Relaxed structures: P63/mmc Al5C3N(0001) on Fm-3m GeTe(100)

9 cells of Al5C3N(0001) on 5 of GeTe(100), with [1-100] along [001]; the film is strained by +3.3% and −0.6% in the plane and −0.4% along its normal. The learned potential PET-MAD placed the film on the substrate, for up to three pairs of terminations. DFT then relaxed up to 6 Å on each side of the interface, with the rest of the substrate held and the rest of the film rigid, and the same atoms of each slab alone.

The interface (90 Al, 54 C, 40 Ge, 18 N and 40 Te atoms), relaxed in r2SCAN+rVV10:
242
Lattice="4.2036 4.2036 0 -12.6107 8.4071 0 0 0 56" pbc="T T F"
Te -4.203 4.084 6.757
Te 0.001 4.084 6.757
Te -8.406 8.287 6.757
Te -4.203 8.287 6.757
Te -8.406 12.491 6.757
Ge -2.101 2.268 6.929
Ge 2.103 2.268 6.929
Ge -6.304 6.472 6.929
Ge -2.101 6.472 6.929
Ge -6.304 10.676 6.929
Ge -0.004 0.091 9.592
Ge -4.208 4.295 9.592
Ge -0.004 4.295 9.592
Ge -8.411 8.499 9.592
Ge -4.208 8.499 9.592
Te -2.101 2.001 9.711
Te -6.305 6.205 9.711
Te -2.101 6.205 9.711
Te -10.508 10.408 9.711
Te -6.305 10.408 9.711
Te 0 0 12.734
Ge -2.102 2.102 12.734
Ge 2.102 2.102 12.734
Te -4.204 4.204 12.734
Te 0 4.204 12.734
Ge -6.305 6.305 12.734
Ge -2.102 6.305 12.734
Te -8.407 8.407 12.734
Te -4.204 8.407 12.734
Ge -6.305 10.509 12.734
Ge 0 0 15.706
Te -2.102 2.102 15.706
Te 2.102 2.102 15.706
Ge -4.204 4.204 15.706
Ge 0 4.204 15.706
Te -6.305 6.305 15.706
Te -2.102 6.305 15.706
Ge -8.407 8.407 15.706
Ge -4.204 8.407 15.706
Te -6.305 10.509 15.706
Te 0 0 18.678
Ge -2.102 2.102 18.678
Ge 2.102 2.102 18.678
Te -4.204 4.204 18.678
Te 0 4.204 18.678
Ge -6.305 6.305 18.678
Ge -2.102 6.305 18.678
Te -8.407 8.407 18.678
Te -4.204 8.407 18.678
Ge -6.305 10.509 18.678
Ge 0 0 21.651
Te -2.102 2.102 21.651
Te 2.102 2.102 21.651
Ge -4.204 4.204 21.651
Ge 0 4.204 21.651
Te -6.305 6.305 21.651
Te -2.102 6.305 21.651
Ge -8.407 8.407 21.651
Ge -4.204 8.407 21.651
Te -6.305 10.509 21.651
Ge -2.097 2.208 24.602
Te -0.041 4.166 24.588
Ge -6.337 6.47 24.682
Te -4.229 8.342 24.718
Te -8.45 8.381 24.698
Ge -6.238 10.583 24.671
Ge 2.066 2.303 24.753
Te -4.232 4.155 24.763
Ge -1.989 6.348 24.771
Te -8.427 12.563 24.777
Te 2.087 2.125 27.546
Te -2.011 2.201 27.541
Ge -4.074 4.44 27.54
Te -6.358 6.295 27.523
Ge -8.292 8.59 27.527
Ge -4.141 8.613 27.544
Te -6.303 10.459 27.528
Ge 0.087 0.308 27.56
Te -2.088 6.273 27.576
Ge 0.331 4.605 28.444
Al -2.147 2.195 30.385
Al -6.845 6.808 30.433
Al -5.938 10.107 30.431
Al 1.116 2.955 30.536
Al -4.548 4.487 30.528
Al -1.388 5.461 30.512
Al -3.605 7.756 30.527
Al -9.2 9.144 30.545
Al -8.259 12.399 30.514
C 0.601 4.946 30.567
C -7.306 8.697 30.73
C -4.051 9.647 30.734
C -0.317 1.668 30.787
C -2.668 4.024 30.785
C -4.964 6.37 30.79
C -1.718 7.333 30.831
C -10.583 7.781 30.79
C -9.622 11.032 30.836
Al 0.607 4.958 32.623
Al -0.348 1.655 32.711
Al -2.681 3.996 32.71
Al -5.008 6.357 32.709
Al -1.736 7.308 32.744
Al -10.601 7.739 32.708
Al -7.32 8.677 32.673
Al -4.072 9.631 32.674
Al -9.643 11.019 32.747
C -2.206 2.137 33.659
C 1.083 3.123 33.664
C -4.506 4.505 33.726
C -1.223 5.428 33.666
C -6.846 6.842 33.697
C -3.578 7.783 33.718
C -9.171 9.173 33.716
C -5.909 10.106 33.697
C -8.246 12.447 33.728
Al -0.719 3.625 34.679
Al 2.497 4.528 34.688
Al -6.371 5.002 34.693
Al -3.112 5.92 34.687
Al 0.184 6.844 34.687
Al -8.679 7.335 34.688
Al -5.417 8.275 34.688
Al -11.034 9.637 34.687
Al -7.749 10.582 34.694
C -0.764 3.58 36.603
C 2.506 4.514 36.603
C -6.369 4.981 36.603
C -3.099 5.915 36.603
C 0.17 6.849 36.603
C -8.704 7.316 36.603
C -5.434 8.251 36.603
C -11.039 9.652 36.603
C -7.77 10.586 36.603
Al -2.144 2.2 36.886
Al 1.125 3.134 36.886
Al -4.479 4.535 36.886
Al -1.21 5.469 36.886
Al -6.815 6.87 36.886
Al -3.545 7.804 36.886
Al -9.15 9.206 36.886
Al -5.881 10.14 36.886
Al -8.216 12.475 36.886
N -2.144 2.202 38.863
N 1.126 3.136 38.863
Al -0.761 3.584 38.862
N -4.479 4.538 38.863
Al 2.508 4.518 38.862
Al -6.366 4.985 38.862
N -1.21 5.472 38.863
Al -3.097 5.92 38.862
N -6.814 6.873 38.863
Al 0.173 6.854 38.862
Al -8.701 7.321 38.862
N -3.545 7.807 38.863
Al -5.432 8.255 38.862
N -9.15 9.208 38.863
Al -11.037 9.656 38.862
N -5.88 10.143 38.863
Al -7.767 10.59 38.862
N -8.215 12.478 38.863
Al -2.141 2.202 40.838
Al 1.129 3.136 40.838
Al -4.476 4.537 40.838
Al -1.207 5.471 40.838
Al -6.811 6.872 40.838
Al -3.542 7.807 40.838
Al -9.147 9.208 40.838
Al -5.877 10.142 40.838
Al -8.213 12.477 40.838
C -0.761 3.582 41.123
C 2.509 4.516 41.123
C -6.365 4.983 41.123
C -3.096 5.917 41.123
C 0.173 6.851 41.123
C -8.701 7.319 41.123
C -5.431 8.253 41.123
C -11.036 9.654 41.123
C -7.767 10.588 41.123
Al -0.746 3.598 43.04
Al 2.524 4.532 43.04
Al -6.35 5 43.04
Al -3.081 5.934 43.04
Al 0.188 6.868 43.04
Al -8.686 7.335 43.04
Al -5.416 8.269 43.04
Al -11.021 9.67 43.04
Al -7.752 10.604 43.04
C -2.161 2.181 44.03
C 1.108 3.115 44.03
C -4.497 4.516 44.03
C -1.227 5.45 44.03
C -6.832 6.851 44.03
C -3.563 7.785 44.03
C -9.167 9.187 44.03
C -5.898 10.121 44.03
C -8.233 12.456 44.03
Al -0.313 1.693 45.016
Al -2.648 4.028 45.016
Al 0.622 4.962 45.016
Al -4.983 6.364 45.016
Al -1.714 7.298 45.016
Al -10.588 7.765 45.016
Al -7.319 8.699 45.016
Al -4.049 9.633 45.016
Al -9.654 11.034 45.016
C -0.303 1.7 46.929
C -2.638 4.035 46.929
C 0.631 4.969 46.929
C -4.974 6.37 46.929
C -1.704 7.305 46.929
C -10.579 7.772 46.929
C -7.309 8.706 46.929
C -4.04 9.64 46.929
C -9.644 11.041 46.929
Al -2.194 2.144 47.242
Al 1.076 3.078 47.242
Al -4.529 4.479 47.242
Al -1.26 5.414 47.242
Al -6.864 6.815 47.242
Al -3.595 7.749 47.242
Al -9.2 9.15 47.242
Al -5.93 10.084 47.242
Al -8.265 12.42 47.242
Al -0.312 1.692 49.116
Al -2.647 4.027 49.116
Al 0.623 4.961 49.116
Al -4.982 6.362 49.116
Al -1.713 7.296 49.116
Al -10.587 7.764 49.116
Al -7.318 8.698 49.116
Al -4.048 9.632 49.116
Al -9.653 11.033 49.116
N -2.194 2.143 49.256
N 1.075 3.077 49.256
N -4.529 4.479 49.256
N -1.26 5.413 49.256
N -6.865 6.814 49.256
N -3.595 7.748 49.256
N -9.2 9.149 49.256
N -5.931 10.083 49.256
N -8.266 12.418 49.256

The strained slab of P63/mmc Al5C3N(0001) alone (90 Al, 54 C and 18 N atoms), relaxed in r2SCAN+rVV10:
162
Lattice="4.2036 4.2036 0 -12.6107 8.4071 0 0 0 32" pbc="T T F"
Al -2.201 2.151 6.654
Al 1.068 3.085 6.654
Al -4.536 4.487 6.654
Al -1.267 5.422 6.654
Al -6.872 6.822 6.654
Al -3.602 7.756 6.654
Al -9.207 9.158 6.654
Al -5.937 10.092 6.654
Al -8.273 12.427 6.654
C -0.315 1.703 6.864
C -2.649 4.038 6.864
C 0.619 4.972 6.864
C -4.986 6.374 6.864
C -1.715 7.309 6.864
C -10.59 7.775 6.864
C -7.32 8.709 6.864
C -4.051 9.643 6.864
C -9.655 11.045 6.864
Al -0.328 1.689 8.801
Al -2.664 4.024 8.801
Al 0.606 4.958 8.801
Al -4.999 6.359 8.801
Al -1.729 7.294 8.801
Al -10.604 7.761 8.801
Al -7.334 8.695 8.801
Al -4.065 9.629 8.801
Al -9.669 11.03 8.801
C -2.175 2.177 9.8
C 1.094 3.111 9.799
C -4.51 4.513 9.8
C -1.241 5.447 9.799
C -6.846 6.848 9.8
C -3.577 7.782 9.799
C -9.181 9.183 9.799
C -5.912 10.117 9.799
C -8.247 12.453 9.799
Al -0.752 3.601 10.789
Al 2.518 4.535 10.789
Al -6.357 5.002 10.789
Al -3.087 5.936 10.789
Al 0.182 6.87 10.789
Al -8.692 7.338 10.789
Al -5.422 8.272 10.789
Al -11.027 9.673 10.789
Al -7.758 10.607 10.789
C -0.763 3.59 12.705
C 2.506 4.524 12.705
C -6.368 4.991 12.705
C -3.099 5.925 12.705
C 0.171 6.859 12.705
C -8.703 7.326 12.705
C -5.434 8.26 12.705
C -11.039 9.662 12.705
C -7.769 10.596 12.705
Al -2.144 2.209 12.988
Al 1.126 3.143 12.988
Al -4.479 4.545 12.988
Al -1.209 5.479 12.988
Al -6.814 6.88 12.988
Al -3.545 7.814 12.988
Al -12.419 8.281 12.988
Al -9.149 9.215 12.988
Al -5.88 10.149 12.988
N -2.143 2.212 14.964
N 1.126 3.146 14.964
Al -0.761 3.594 14.963
N -4.478 4.547 14.964
Al 2.509 4.528 14.963
Al -6.366 4.995 14.963
N -1.209 5.481 14.964
Al -3.096 5.929 14.963
N -6.814 6.883 14.964
Al 0.173 6.863 14.963
Al -8.701 7.33 14.963
N -3.544 7.817 14.964
N -12.418 8.284 14.964
Al -5.431 8.264 14.963
N -9.149 9.218 14.964
Al -11.036 9.666 14.963
N -5.88 10.152 14.964
Al -7.767 10.6 14.963
Al -2.14 2.212 16.939
Al 1.129 3.146 16.939
Al -4.476 4.547 16.939
Al -1.206 5.481 16.939
Al -6.811 6.882 16.939
Al -3.542 7.816 16.939
Al -12.416 8.283 16.939
Al -9.146 9.218 16.939
Al -5.877 10.152 16.939
C -0.76 3.592 17.224
C 2.509 4.526 17.224
C -6.365 4.993 17.224
C -3.095 5.927 17.224
C 0.174 6.861 17.224
C -8.7 7.328 17.224
C -5.431 8.262 17.224
C -11.035 9.664 17.224
C -7.766 10.598 17.224
Al -0.745 3.608 19.141
Al 2.524 4.542 19.141
Al -6.35 5.009 19.141
Al -3.08 5.943 19.141
Al 0.189 6.877 19.141
Al -8.685 7.345 19.141
Al -5.416 8.279 19.141
Al -11.021 9.68 19.141
Al -7.751 10.614 19.141
C -2.161 2.19 20.131
C 1.109 3.124 20.131
C -4.496 4.526 20.131
C -1.227 5.46 20.131
C -6.831 6.861 20.131
C -3.562 7.795 20.131
C -9.167 9.196 20.131
C -5.897 10.13 20.131
C -8.233 12.466 20.131
Al -0.312 1.703 21.118
Al -2.647 4.038 21.118
Al 0.622 4.972 21.118
Al -4.983 6.373 21.118
Al -1.713 7.307 21.118
Al -10.587 7.775 21.118
Al -7.318 8.709 21.118
Al -4.048 9.643 21.118
Al -9.653 11.044 21.118
C -0.303 1.71 23.03
C -2.638 4.045 23.03
C 0.632 4.979 23.03
C -4.973 6.38 23.03
C -1.704 7.314 23.03
C -10.578 7.781 23.03
C -7.308 8.716 23.03
C -4.039 9.65 23.03
C -9.644 11.051 23.03
Al -2.193 2.154 23.343
Al 1.076 3.088 23.343
Al -4.528 4.489 23.343
Al -1.259 5.423 23.343
Al -6.864 6.824 23.343
Al -3.594 7.759 23.343
Al -9.199 9.16 23.343
Al -5.929 10.094 23.343
Al -8.265 12.429 23.343
Al -0.311 1.701 25.218
Al -2.646 4.037 25.218
Al 0.623 4.971 25.218
Al -4.982 6.372 25.218
Al -1.712 7.306 25.218
Al -10.586 7.773 25.218
Al -7.317 8.707 25.218
Al -4.048 9.642 25.218
Al -9.652 11.043 25.218
N -2.193 2.153 25.357
N 1.076 3.087 25.357
N -4.529 4.488 25.357
N -1.259 5.422 25.357
N -6.864 6.824 25.357
N -3.595 7.758 25.357
N -9.199 9.159 25.357
N -5.93 10.093 25.357
N -8.265 12.428 25.357

The interface (90 Al, 54 C, 40 Ge, 18 N and 40 Te atoms), relaxed in r2SCAN+rVV10:
242
Lattice="4.2036 4.2036 0 -12.6107 8.4071 0 0 0 56" pbc="T T F"
Te -4.203 4.084 6.625
Te 0.001 4.084 6.625
Te -8.406 8.287 6.625
Te -4.203 8.287 6.625
Te -8.406 12.491 6.625
Ge -2.101 2.268 6.796
Ge 2.103 2.268 6.796
Ge -6.304 6.472 6.796
Ge -2.101 6.472 6.796
Ge -6.304 10.676 6.796
Ge -0.004 0.091 9.459
Ge -4.208 4.295 9.459
Ge -0.004 4.295 9.459
Ge -8.411 8.499 9.459
Ge -4.208 8.499 9.459
Te -2.101 2.001 9.578
Te -6.305 6.205 9.578
Te -2.101 6.205 9.578
Te -10.508 10.408 9.578
Te -6.305 10.408 9.578
Te 0 0 12.601
Ge -2.102 2.102 12.601
Ge 2.102 2.102 12.601
Te -4.204 4.204 12.601
Te 0 4.204 12.601
Ge -6.305 6.305 12.601
Ge -2.102 6.305 12.601
Te -8.407 8.407 12.601
Te -4.204 8.407 12.601
Ge -6.305 10.509 12.601
Ge 0 0 15.573
Te -2.102 2.102 15.573
Te 2.102 2.102 15.573
Ge -4.204 4.204 15.573
Ge 0 4.204 15.573
Te -6.305 6.305 15.573
Te -2.102 6.305 15.573
Ge -8.407 8.407 15.573
Ge -4.204 8.407 15.573
Te -6.305 10.509 15.573
Te 0 0 18.546
Ge -2.102 2.102 18.546
Ge 2.102 2.102 18.546
Te -4.204 4.204 18.546
Te 0 4.204 18.546
Ge -6.305 6.305 18.546
Ge -2.102 6.305 18.546
Te -8.407 8.407 18.546
Te -4.204 8.407 18.546
Ge -6.305 10.509 18.546
Ge 0 0 21.518
Te -2.102 2.102 21.518
Te 2.102 2.102 21.518
Ge -4.204 4.204 21.518
Ge 0 4.204 21.518
Te -6.305 6.305 21.518
Te -2.102 6.305 21.518
Ge -8.407 8.407 21.518
Ge -4.204 8.407 21.518
Te -6.305 10.509 21.518
Ge -2.109 2.179 24.645
Ge 2.087 2.204 24.622
Te -4.212 4.098 24.586
Te -0.015 4.103 24.591
Ge -6.307 6.395 24.627
Ge -2.128 6.407 24.643
Te -8.421 8.299 24.606
Te -4.215 8.315 24.567
Te -8.416 12.514 24.562
Ge -6.327 10.595 24.656
Ge 0.024 0.158 27.355
Te -2.103 1.992 27.447
Ge -4.194 4.382 27.37
Ge 0.03 4.366 27.364
Ge -8.398 8.589 27.38
Ge -4.163 8.555 27.352
Te -6.322 10.409 27.443
Te -6.303 6.202 27.465
Te -2.125 6.221 27.452
Te -10.523 10.421 27.468
N 0.582 0.793 30.66
Al 1.979 2.187 30.745
N -1.74 3.15 30.701
N 1.523 4.075 30.677
N -4.081 5.467 30.665
N -0.795 6.406 30.694
N -9.673 6.88 30.702
N -6.414 7.82 30.691
N -3.153 8.736 30.664
N -8.741 10.14 30.678
Al -1.301 1.261 30.801
Al -3.623 3.586 30.819
Al -0.356 4.523 30.825
Al -5.968 5.93 30.76
Al -2.686 6.852 30.777
Al -8.293 8.259 30.819
Al -5.034 9.197 30.825
Al -7.357 11.521 30.809
Al 0.592 0.803 32.675
Al -1.742 3.139 32.696
Al 1.53 4.063 32.68
Al -4.085 5.475 32.676
Al -0.809 6.407 32.691
Al -9.681 6.877 32.697
Al -6.413 7.803 32.688
Al -3.141 8.738 32.676
Al -8.755 10.144 32.681
C -1.298 1.245 32.985
C 1.969 2.177 32.982
C -3.634 3.587 32.992
C -0.358 4.517 32.995
C -5.971 5.914 32.983
C -2.701 6.849 32.982
C -8.301 8.257 32.995
C -5.031 9.186 32.99
C -7.372 11.524 32.986
Al -1.285 1.257 34.899
Al 1.982 2.19 34.897
Al -3.622 3.598 34.903
Al -0.348 4.529 34.904
Al -5.958 5.927 34.898
Al -2.689 6.862 34.897
Al -8.289 8.268 34.904
Al -5.019 9.198 34.902
Al -7.36 11.535 34.9
C 0.557 0.767 35.894
C -1.778 3.102 35.894
C 1.491 4.036 35.894
C -4.113 5.437 35.894
C -0.844 6.371 35.894
C -9.718 6.839 35.894
C -6.449 7.773 35.894
C -3.179 8.707 35.894
C -8.784 10.108 35.894
Al 0.076 2.619 36.884
Al 3.345 3.553 36.884
Al -5.529 4.02 36.884
Al -2.26 4.955 36.884
Al 1.01 5.889 36.884
Al -7.865 6.356 36.884
Al -4.595 7.29 36.884
Al -10.2 8.691 36.884
Al -6.931 9.625 36.884
C 0.089 2.635 38.801
C 3.358 3.569 38.801
C -5.516 4.036 38.801
C -2.247 4.97 38.801
C 1.023 5.904 38.801
C -7.851 6.372 38.801
C -4.582 7.306 38.801
C -10.187 8.707 38.801
C -6.917 9.641 38.801
Al 0.535 0.746 39.084
Al -1.8 3.081 39.084
Al 1.469 4.015 39.084
Al -4.136 5.416 39.084
Al -0.866 6.35 39.084
Al -9.74 6.817 39.084
Al -6.471 7.751 39.084
Al -3.202 8.685 39.084
Al -8.806 10.087 39.084
N 0.534 0.743 41.06
Al 0.086 2.63 41.06
N -1.801 3.078 41.06
Al 3.355 3.564 41.06
Al -5.519 4.031 41.06
N 1.468 4.012 41.06
Al -2.25 4.965 41.06
N -4.137 5.414 41.06
Al 1.02 5.899 41.06
N -0.867 6.348 41.06
Al -7.854 6.367 41.06
N -9.741 6.815 41.06
Al -4.585 7.301 41.06
N -6.472 7.749 41.06
Al -10.19 8.702 41.06
N -3.203 8.683 41.06
Al -6.92 9.636 41.06
N -8.807 10.084 41.06
Al 0.531 0.743 43.037
Al -1.804 3.078 43.037
Al 1.465 4.012 43.037
Al -4.139 5.413 43.037
Al -0.87 6.347 43.037
Al -9.744 6.814 43.037
Al -6.475 7.749 43.037
Al -3.205 8.683 43.037
Al -8.81 10.084 43.037
C 0.085 2.632 43.321
C 3.354 3.566 43.321
C -5.52 4.034 43.321
C -2.251 4.968 43.321
C 1.019 5.902 43.321
C -7.855 6.369 43.321
C -4.586 7.303 43.321
C -10.191 8.704 43.321
C -6.921 9.638 43.321
Al 0.076 2.617 45.235
Al 3.346 3.551 45.235
Al -5.528 4.019 45.235
Al -2.259 4.953 45.235
Al 1.011 5.887 45.235
Al -7.864 6.354 45.235
Al -4.594 7.288 45.235
Al -10.199 8.689 45.235
Al -6.93 9.623 45.235
C 0.56 0.77 46.216
C -1.775 3.105 46.216
C 1.494 4.039 46.216
C -4.111 5.44 46.216
C -0.841 6.374 46.216
C -9.715 6.841 46.216
C -6.446 7.776 46.216
C -3.176 8.71 46.216
C -8.781 10.111 46.216
Al -1.287 1.256 47.215
Al 1.982 2.19 47.215
Al -3.623 3.592 47.215
Al -0.353 4.526 47.215
Al -5.958 5.927 47.215
Al -2.688 6.861 47.215
Al -8.293 8.262 47.215
Al -5.024 9.197 47.215
Al -7.359 11.532 47.215
C -1.301 1.244 49.158
C 1.968 2.178 49.158
C -3.637 3.58 49.158
C -0.367 4.514 49.158
C -5.972 5.915 49.158
C -2.702 6.849 49.158
C -8.307 8.25 49.158
C -5.038 9.184 49.158
C -7.373 11.52 49.158
Al 0.587 0.798 49.38
Al -1.749 3.133 49.38
Al 1.521 4.067 49.38
Al -4.084 5.468 49.38
Al -0.815 6.402 49.38
Al -9.689 6.87 49.38
Al -6.419 7.804 49.38
Al -3.15 8.738 49.38
Al -8.755 10.139 49.38

The strained slab of P63/mmc Al5C3N(0001) alone (90 Al, 54 C and 18 N atoms), relaxed in r2SCAN+rVV10:
162
Lattice="4.2036 4.2036 0 -12.6107 8.4071 0 0 0 32" pbc="T T F"
N 0.59 0.799 6.653
N -1.746 3.134 6.653
N 1.524 4.068 6.653
N -4.081 5.47 6.653
N -0.811 6.404 6.653
N -9.686 6.871 6.653
N -6.416 7.805 6.653
N -3.147 8.739 6.653
N -8.751 10.14 6.653
Al -1.294 1.25 6.79
Al 1.976 2.184 6.79
Al -3.63 3.586 6.79
Al -0.36 4.52 6.79
Al -5.965 5.921 6.79
Al -2.695 6.855 6.79
Al -8.3 8.256 6.79
Al -5.031 9.191 6.79
Al -7.366 11.526 6.79
Al 0.589 0.798 8.661
Al -1.746 3.134 8.661
Al 1.523 4.068 8.661
Al -4.082 5.469 8.661
Al -0.812 6.403 8.661
Al -9.686 6.87 8.661
Al -6.417 7.804 8.661
Al -3.147 8.739 8.661
Al -8.752 10.14 8.661
C -1.301 1.244 8.965
C 1.969 2.178 8.965
C -3.636 3.579 8.965
C -0.366 4.514 8.965
C -5.971 5.915 8.965
C -2.702 6.849 8.965
C -8.306 8.25 8.965
C -5.037 9.184 8.965
C -7.372 11.519 8.965
Al -1.287 1.258 10.878
Al 1.982 2.192 10.878
Al -3.623 3.593 10.878
Al -0.353 4.527 10.878
Al -5.958 5.928 10.878
Al -2.688 6.862 10.878
Al -8.293 8.264 10.878
Al -5.024 9.198 10.878
Al -7.359 11.533 10.878
C 0.556 0.766 11.87
C -1.779 3.102 11.87
C 1.49 4.036 11.87
C -4.114 5.437 11.87
C -0.845 6.371 11.87
C -9.719 6.838 11.87
C -6.45 7.772 11.87
C -3.18 8.706 11.87
C -8.785 10.108 11.87
Al 0.075 2.619 12.859
Al 3.344 3.553 12.859
Al -5.53 4.02 12.859
Al -2.261 4.954 12.859
Al 1.009 5.888 12.859
Al -7.865 6.355 12.859
Al -4.596 7.29 12.859
Al -10.201 8.691 12.859
Al -6.931 9.625 12.859
C 0.088 2.635 14.776
C 3.357 3.569 14.776
C -5.517 4.036 14.776
C -2.248 4.97 14.776
C 1.022 5.904 14.776
C -7.852 6.371 14.776
C -4.583 7.305 14.776
C -10.188 8.707 14.776
C -6.918 9.641 14.776
Al 0.534 0.745 15.06
Al -1.801 3.08 15.06
Al 1.468 4.014 15.06
Al -4.137 5.416 15.06
Al -0.867 6.35 15.06
Al -9.741 6.817 15.06
Al -6.472 7.751 15.06
Al -3.203 8.685 15.06
Al -8.807 10.086 15.06
N 0.533 0.743 17.035
Al 0.085 2.63 17.035
N -1.802 3.078 17.035
Al 3.354 3.564 17.035
Al -5.52 4.031 17.035
N 1.467 4.012 17.035
Al -2.251 4.965 17.035
N -4.138 5.413 17.035
Al 1.019 5.899 17.035
N -0.868 6.347 17.035
Al -7.855 6.366 17.035
N -9.742 6.814 17.035
Al -4.586 7.3 17.035
N -6.473 7.748 17.035
Al -10.191 8.701 17.035
N -3.204 8.683 17.035
Al -6.921 9.636 17.035
N -8.808 10.084 17.035
Al 0.53 0.742 19.012
Al -1.805 3.078 19.012
Al 1.464 4.012 19.012
Al -4.14 5.413 19.012
Al -0.871 6.347 19.012
Al -9.745 6.814 19.012
Al -6.476 7.748 19.012
Al -3.206 8.682 19.012
Al -8.811 10.084 19.012
C 0.084 2.632 19.296
C 3.353 3.566 19.296
C -5.521 4.033 19.296
C -2.251 4.967 19.296
C 1.018 5.901 19.296
C -7.856 6.368 19.296
C -4.587 7.303 19.296
C -10.192 8.704 19.296
C -6.922 9.638 19.296
Al 0.076 2.617 21.21
Al 3.345 3.551 21.21
Al -5.529 4.018 21.21
Al -2.26 4.952 21.21
Al 1.01 5.886 21.21
Al -7.865 6.354 21.21
Al -4.595 7.288 21.21
Al -10.2 8.689 21.21
Al -6.931 9.623 21.21
C 0.559 0.769 22.191
C -1.776 3.105 22.191
C 1.493 4.039 22.191
C -4.111 5.44 22.191
C -0.842 6.374 22.191
C -9.716 6.841 22.191
C -6.447 7.775 22.191
C -3.177 8.709 22.191
C -8.782 10.111 22.191
Al -1.288 1.256 23.191
Al 1.981 2.19 23.191
Al -3.623 3.591 23.191
Al -0.354 4.525 23.191
Al -5.959 5.927 23.191
Al -2.689 6.861 23.191
Al -8.294 8.262 23.191
Al -5.025 9.196 23.191
Al -7.36 11.531 23.191
C -1.302 1.244 25.134
C 1.967 2.178 25.134
C -3.638 3.579 25.134
C -0.368 4.513 25.134
C -5.973 5.915 25.134
C -2.703 6.849 25.134
C -8.308 8.25 25.134
C -5.039 9.184 25.134
C -7.374 11.519 25.134
Al 0.586 0.797 25.355
Al -1.75 3.133 25.355
Al 1.52 4.067 25.355
Al -4.085 5.468 25.355
Al -0.815 6.402 25.355
Al -9.69 6.869 25.355
Al -6.42 7.803 25.355
Al -3.151 8.737 25.355
Al -8.755 10.139 25.355
